Relaxed structures: R3m MoS2(0001) on F-43m GaSb(111)A

7 cells of MoS2(0001) on 4 of GaSb(111)A, with [5-4-10] along [10-1]; the film is strained by +2.8% and +2.8% in the plane and −1.2% along its normal. The learned potential PET-MAD placed the film on the substrate, for up to three pairs of terminations. DFT then relaxed up to 6 Å on each side of the interface, with the rest of the substrate held and the rest of the film rigid, and the same atoms of each slab alone.

The interface (28 Ga, 28 Mo, 56 S and 28 Sb atoms), relaxed in r2SCAN+rVV10:
140
Lattice="8.6404 0 0 -4.3202 7.4828 0 0 0 61.44" pbc="T T F"
Sb 4.328 2.41 6.751
Sb -2.087 6.268 6.756
Sb 2.109 6.266 6.761
Ga 2.681 4.026 7.979
Ga 5.975 4.029 7.979
Ga 4.331 6.895 7.981
Ga 0.008 7.478 7.953
Sb 0.008 0.006 10.573
Sb -2.148 3.733 10.574
Sb 2.162 3.735 10.574
Sb 0.007 7.478 10.6
Ga 2.177 1.242 11.468
Ga 6.477 1.24 11.467
Ga 0.006 4.994 11.467
Ga 4.328 4.988 11.482
Sb 2.16 1.247 14.125
Sb 6.48 1.247 14.125
Sb 0 4.989 14.125
Sb 4.32 4.989 14.125
Ga 0 2.494 15.007
Ga 4.32 2.494 15.007
Ga -2.16 6.236 15.007
Ga 2.16 6.236 15.007
Sb 0 2.494 17.652
Sb 4.32 2.494 17.652
Sb -2.16 6.236 17.652
Sb 2.16 6.236 17.652
Ga 0 0 18.534
Ga 4.32 0 18.534
Ga -2.16 3.741 18.534
Ga 2.16 3.741 18.534
Sb 0 0 21.18
Sb 4.32 0 21.18
Sb -2.16 3.741 21.18
Sb 2.16 3.741 21.18
Ga 2.16 1.247 22.062
Ga 6.48 1.247 22.062
Ga 0 4.989 22.062
Ga 4.32 4.989 22.062
Sb 2.16 1.247 24.707
Sb 6.48 1.247 24.707
Sb 0 4.989 24.707
Sb 4.32 4.989 24.707
Ga 4.317 2.496 25.169
Ga -0.003 2.524 25.709
Ga -2.136 6.222 25.709
Ga 2.134 6.222 25.709
Sb 4.328 2.493 27.667
Sb -0.021 2.603 28.465
Sb -2.074 6.2 28.466
Sb 2.066 6.182 28.464
Ga 8.628 0.007 28.669
Ga 4.316 0.352 29.243
Ga 2.459 3.55 29.22
Ga 6.158 3.604 29.241
Sb 4.307 2.505 31.015
S 3.091 1.062 33.432
S 6.193 2.133 33.432
S 0.632 3.202 33.414
S 3.713 4.283 33.432
S -1.843 5.346 33.414
S 1.249 6.417 33.413
S -4.309 7.481 33.425
Mo 4.948 0.711 34.949
Mo 2.48 2.851 34.949
Mo 5.569 3.918 34.948
Mo 0.012 4.988 34.938
Mo -0.595 1.781 34.964
Mo 3.092 6.068 34.965
Mo -2.464 7.116 34.965
S 0.011 0 36.49
S 3.097 1.067 36.481
S 6.185 2.135 36.48
S 0.633 3.215 36.477
S 3.717 4.277 36.479
S -1.833 5.336 36.476
S 1.237 6.411 36.477
S 4.949 0.715 39.522
S -0.605 1.784 39.522
S 2.481 2.853 39.522
S 5.566 3.922 39.522
S 0.012 4.991 39.522
S 3.098 6.06 39.522
S -2.457 7.129 39.522
Mo 6.802 0.358 41.053
Mo 1.247 1.427 41.053
Mo 4.333 2.496 41.053
Mo -1.222 3.565 41.053
Mo 1.864 4.634 41.053
Mo 4.95 5.703 41.053
Mo -0.604 6.772 41.053
S 4.95 0.713 42.585
S -0.604 1.782 42.585
S 2.481 2.851 42.585
S 5.567 3.92 42.585
S 0.013 4.989 42.585
S 3.099 6.058 42.585
S -2.456 7.127 42.585
S 0.012 0.002 45.651
S 3.098 1.071 45.651
S 6.184 2.14 45.651
S 0.629 3.209 45.651
S 3.715 4.278 45.651
S -1.84 5.347 45.651
S 1.246 6.416 45.651
Mo 4.95 0.714 47.183
Mo -0.604 1.783 47.183
Mo 2.482 2.852 47.183
Mo 5.567 3.921 47.183
Mo 0.013 4.99 47.183
Mo 3.099 6.059 47.183
Mo -2.456 7.128 47.183
S 0.013 0.001 48.714
S 3.099 1.07 48.714
S 6.184 2.139 48.714
S 0.63 3.208 48.714
S 3.716 4.277 48.714
S -1.839 5.346 48.714
S 1.247 6.414 48.714
S 6.798 0.363 51.735
S 1.244 1.432 51.735
S 4.33 2.501 51.735
S -1.225 3.57 51.735
S 1.861 4.639 51.735
S 4.947 5.708 51.735
S -0.608 6.777 51.735
Mo 0.01 0.005 53.266
Mo 3.095 1.074 53.266
Mo 6.181 2.143 53.266
Mo 0.627 3.212 53.266
Mo 3.713 4.281 53.266
Mo -1.842 5.35 53.266
Mo 1.244 6.419 53.266
S 6.799 0.361 54.797
S 1.244 1.43 54.797
S 4.33 2.499 54.797
S -1.224 3.568 54.797
S 1.862 4.637 54.797
S 4.947 5.706 54.797
S -0.607 6.775 54.797

The strained slab of R3m MoS2(0001) alone (28 Mo and 56 S atoms), relaxed in r2SCAN+rVV10:
84
Lattice="8.6404 0 0 -4.3202 7.4828 0 0 0 34.56" pbc="T T F"
S 0.009 0.009 6.597
S 3.095 1.078 6.596
S 6.181 2.147 6.596
S 0.626 3.216 6.597
S 3.712 4.285 6.597
S -1.843 5.353 6.596
S 1.243 6.423 6.596
Mo 4.946 0.722 8.122
Mo -0.609 1.791 8.122
Mo 2.477 2.86 8.122
Mo 5.562 3.929 8.122
Mo 0.008 4.997 8.122
Mo 3.094 6.067 8.122
Mo -2.461 7.136 8.122
S 0.009 0.008 9.649
S 3.095 1.077 9.65
S 6.181 2.146 9.649
S 0.626 3.215 9.65
S 3.712 4.284 9.649
S -1.842 5.353 9.649
S 1.243 6.422 9.65
S 4.954 0.706 12.685
S -0.601 1.775 12.685
S 2.485 2.844 12.685
S 5.571 3.913 12.685
S 0.016 4.982 12.685
S 3.102 6.051 12.685
S -2.453 7.12 12.685
Mo 6.806 0.349 14.217
Mo 1.252 1.418 14.217
Mo 4.337 2.487 14.217
Mo -1.217 3.556 14.217
Mo 1.869 4.625 14.217
Mo 4.955 5.694 14.217
Mo -0.6 6.763 14.217
S 4.954 0.704 15.748
S -0.6 1.773 15.748
S 2.486 2.842 15.748
S 5.571 3.911 15.748
S 0.017 4.98 15.748
S 3.103 6.049 15.748
S -2.452 7.118 15.748
S 3.102 1.062 18.815
S 6.188 2.131 18.815
S 0.633 3.2 18.815
S 3.719 4.269 18.815
S -1.835 5.338 18.815
S 1.25 6.407 18.815
S -4.304 7.476 18.815
Mo 4.955 0.705 20.346
Mo -0.6 1.774 20.346
Mo 2.486 2.843 20.346
Mo 5.572 3.912 20.346
Mo 0.017 4.981 20.346
Mo 3.103 6.05 20.346
Mo -2.452 7.119 20.346
S 3.103 1.061 21.878
S 6.189 2.13 21.878
S 0.634 3.199 21.878
S 3.72 4.268 21.878
S -1.835 5.337 21.878
S 1.251 6.405 21.878
S -4.303 7.474 21.878
S 6.803 0.354 24.898
S 1.248 1.423 24.898
S 4.334 2.492 24.898
S -1.221 3.561 24.898
S 1.865 4.63 24.898
S 4.951 5.699 24.898
S -0.604 6.768 24.898
Mo 3.1 1.065 26.429
Mo 6.186 2.134 26.429
Mo 0.631 3.203 26.429
Mo 3.717 4.272 26.429
Mo -1.838 5.341 26.429
Mo 1.248 6.41 26.429
Mo -4.306 7.479 26.429
S 6.803 0.352 27.961
S 1.249 1.421 27.961
S 4.335 2.49 27.961
S -1.22 3.559 27.961
S 1.866 4.628 27.961
S 4.952 5.697 27.961
S -0.603 6.766 27.961
